Relaxed structures: Pm-3m KMgF3(110) on R-3m Sr2NBr(10-14)

3 cells of KMgF3(110) on 2 of Sr2NBr(10-14), with [001] along [1-210]; the film is strained by +2.4% and −0.7% in the plane and −0.5% along its normal. The learned potential PET-MAD placed the film on the substrate, for up to three pairs of terminations. DFT then relaxed up to 6 Å on each side of the interface, with the rest of the substrate held and the rest of the film rigid, and the same atoms of each slab alone.

The interface (14 Br, 63 F, 21 K, 21 Mg, 14 N and 28 Sr atoms), relaxed in r2SCAN+rVV10:
161
Lattice="3.9231 0 0 0 17.1536 0 0 0 53.76" pbc="T T F"
Br 3.918 2.003 7.282
Sr 1.963 4.688 7.306
Br 3.918 10.58 7.282
Sr 1.963 13.265 7.306
N 3.92 6.227 7.716
N 3.92 14.804 7.716
Sr 1.958 8.01 7.752
Sr 1.958 16.586 7.752
Sr 3.919 6.427 10.187
Sr 3.919 15.004 10.187
Br 1.96 3.846 10.365
N 1.958 8.18 10.377
Br 1.96 12.422 10.365
N 1.958 16.757 10.377
Sr 0.001 1.31 10.593
Sr 0.001 9.887 10.593
Sr 1.962 8.246 12.999
Sr 1.962 16.823 12.999
N 0 1.399 13.257
Br 0 5.688 13.257
N 0 9.976 13.257
Br 0 14.264 13.257
Sr 1.962 3.128 13.515
Sr 1.962 11.705 13.515
Sr 0 1.464 15.884
Sr 0 10.041 15.884
N 1.962 3.193 16.142
Br 1.962 7.482 16.142
N 1.962 11.77 16.142
Br 1.962 16.059 16.142
Sr 0 4.923 16.4
Sr 0 13.5 16.4
Sr 1.962 3.259 18.769
Sr 1.962 11.835 18.769
Br 0 0.7 19.027
N 0 4.988 19.027
Br 0 9.276 19.027
N 0 13.565 19.027
Sr 1.962 6.717 19.285
Sr 1.962 15.294 19.285
Sr 0.001 13.633 21.626
Sr 0.001 5.072 21.726
N 1.963 15.338 21.828
Br 1.964 11.085 21.945
Br 1.963 2.546 21.955
N 1.964 6.771 21.975
Sr 0.002 17.12 22.033
Sr 0.003 8.491 22.219
Sr 1.965 15.462 24.36
N 0.004 0.003 24.466
Sr 1.966 6.94 24.746
N 0.005 8.721 24.778
Br 0.005 13.034 24.868
Sr 1.966 1.537 24.996
Sr 1.967 10.392 25.011
Br 0.003 4.191 25.273
F 1.976 11.71 27.149
F 1.976 6.521 27.237
F 1.977 1.061 27.398
K 0.015 7.916 28.092
K 0.018 13.414 28.168
K 0.017 2.268 28.471
F 0.019 16.444 28.488
F 0.018 4.993 28.588
Mg 1.979 5.201 28.586
Mg 1.98 16.687 28.555
F 0.018 10.646 28.731
Mg 1.979 10.778 28.747
F 1.98 15.017 29.677
F 1.979 3.591 29.783
F 1.979 9.209 29.82
F 1.98 6.455 30.036
F 1.98 12.234 29.974
F 1.981 0.747 30.059
F 0.019 2.283 31.311
Mg 1.98 2.269 31.317
K 0.019 5.121 31.335
Mg 1.98 7.939 31.32
F 0.019 13.732 31.283
Mg 1.98 13.729 31.254
K 0.019 16.538 31.313
F 0.019 7.976 31.376
K 0.019 10.817 31.399
F 1.981 15.169 32.649
F 1.98 0.868 32.75
F 1.981 3.721 32.679
F 1.98 9.443 32.682
F 1.981 12.301 32.715
F 1.98 6.567 32.756
K 0.019 2.268 34.108
F 0.019 5.127 34.108
Mg 1.981 5.127 34.108
K 0.019 7.986 34.108
F 0.019 10.845 34.108
Mg 1.981 10.845 34.108
K 0.019 13.704 34.108
F 0.019 16.563 34.108
Mg 1.981 16.563 34.108
F 1.981 0.839 35.498
F 1.981 3.697 35.498
F 1.981 6.556 35.498
F 1.981 9.415 35.498
F 1.981 12.274 35.498
F 1.981 15.133 35.498
F 0.019 2.268 36.888
Mg 1.981 2.268 36.888
K 0.019 5.127 36.888
F 0.019 7.986 36.888
Mg 1.981 7.986 36.888
K 0.019 10.845 36.888
F 0.019 13.704 36.888
Mg 1.981 13.704 36.888
K 0.019 16.563 36.888
F 1.981 0.839 38.278
F 1.981 3.697 38.278
F 1.981 6.556 38.278
F 1.981 9.415 38.278
F 1.981 12.274 38.278
F 1.981 15.133 38.278
K 0.019 2.268 39.668
F 0.019 5.127 39.668
Mg 1.981 5.127 39.668
K 0.019 7.986 39.668
F 0.019 10.845 39.668
Mg 1.981 10.845 39.668
K 0.019 13.704 39.668
F 0.019 16.563 39.668
Mg 1.981 16.563 39.668
F 1.981 0.839 41.058
F 1.981 3.697 41.058
F 1.981 6.556 41.058
F 1.981 9.415 41.058
F 1.981 12.274 41.058
F 1.981 15.133 41.058
K 0.019 5.085 42.439
K 0.019 10.803 42.439
K 0.019 16.521 42.439
F 0.019 2.283 42.465
Mg 1.981 2.259 42.468
F 0.019 8.001 42.465
Mg 1.981 7.977 42.468
F 0.019 13.719 42.465
Mg 1.981 13.694 42.468
F 1.979 0.745 43.73
F 1.979 6.463 43.73
F 1.979 12.181 43.73
F 1.979 3.591 43.986
F 1.979 9.308 43.986
F 1.979 15.026 43.986
Mg 1.981 5.193 45.176
Mg 1.981 10.911 45.176
Mg 1.981 16.629 45.176
F 0.019 4.886 45.298
F 0.019 10.604 45.298
F 0.019 16.322 45.298
K 0.018 2.135 45.423
K 0.018 7.853 45.423
K 0.018 13.571 45.423
F 1.978 0.859 46.437
F 1.978 6.577 46.437
F 1.978 12.294 46.437

The strained slab of Pm-3m KMgF3(110) alone (63 F, 21 K and 21 Mg atoms), relaxed in r2SCAN+rVV10:
105
Lattice="3.9231 0 0 0 17.1536 0 0 0 33.6" pbc="T T F"
F 1.982 0.851 7.267
F 1.981 6.565 7.269
F 1.982 12.315 7.277
K 0.021 2.131 8.24
K 0.021 13.579 8.245
K 0.02 7.832 8.257
F 0.021 4.89 8.414
F 0.021 10.611 8.402
F 0.021 16.328 8.412
Mg 1.982 5.182 8.52
Mg 1.982 10.91 8.513
Mg 1.982 16.622 8.52
F 1.982 3.568 9.683
F 1.982 9.289 9.681
F 1.983 15.008 9.685
F 1.982 0.72 9.981
F 1.982 6.437 9.981
F 1.982 12.155 9.981
F 0.021 2.274 11.223
Mg 1.983 2.256 11.215
F 0.021 7.992 11.222
Mg 1.983 7.976 11.215
F 0.021 13.71 11.222
Mg 1.983 13.692 11.215
K 0.021 5.088 11.256
K 0.021 10.805 11.252
K 0.021 16.524 11.256
F 1.983 3.723 12.585
F 1.983 9.441 12.584
F 1.983 15.158 12.585
F 1.984 0.867 12.667
F 1.983 6.585 12.666
F 1.984 12.303 12.667
K 0.022 2.265 14.023
F 0.022 5.124 14.023
Mg 1.984 5.124 14.023
K 0.022 7.983 14.023
F 0.022 10.842 14.023
Mg 1.984 10.842 14.023
K 0.022 13.701 14.023
F 0.022 16.56 14.023
Mg 1.984 16.56 14.023
F 1.984 0.836 15.413
F 1.984 3.695 15.413
F 1.984 6.554 15.413
F 1.984 9.413 15.413
F 1.984 12.272 15.413
F 1.984 15.131 15.413
F 0.022 2.265 16.803
Mg 1.984 2.265 16.803
K 0.022 5.124 16.803
F 0.022 7.983 16.803
Mg 1.984 7.983 16.803
K 0.022 10.842 16.803
F 0.022 13.701 16.803
Mg 1.984 13.701 16.803
K 0.022 16.56 16.803
F 1.984 0.836 18.193
F 1.984 3.695 18.193
F 1.984 6.554 18.193
F 1.984 9.413 18.193
F 1.984 12.272 18.193
F 1.984 15.131 18.193
K 0.022 2.265 19.583
F 0.022 5.124 19.583
Mg 1.984 5.124 19.583
K 0.022 7.983 19.583
F 0.022 10.842 19.583
Mg 1.984 10.842 19.583
K 0.022 13.701 19.583
F 0.022 16.56 19.583
Mg 1.984 16.56 19.583
F 1.984 0.836 20.973
F 1.984 3.695 20.973
F 1.984 6.554 20.973
F 1.984 9.413 20.973
F 1.984 12.272 20.973
F 1.984 15.131 20.973
F 0.022 2.28 22.38
Mg 1.985 2.256 22.383
K 0.022 5.082 22.354
F 0.022 7.998 22.38
Mg 1.985 7.974 22.383
K 0.022 10.8 22.354
F 0.022 13.716 22.38
Mg 1.985 13.692 22.383
K 0.022 16.518 22.354
F 1.982 0.742 23.645
F 1.982 6.46 23.645
F 1.982 12.178 23.645
F 1.982 3.588 23.901
F 1.982 9.306 23.901
F 1.982 15.024 23.901
Mg 1.984 5.191 25.091
Mg 1.984 10.909 25.091
Mg 1.984 16.627 25.091
F 0.022 4.884 25.213
F 0.022 10.602 25.213
F 0.022 16.32 25.213
K 0.021 2.132 25.338
K 0.021 7.85 25.338
K 0.021 13.568 25.338
F 1.981 0.856 26.352
F 1.981 6.574 26.352
F 1.981 12.292 26.352
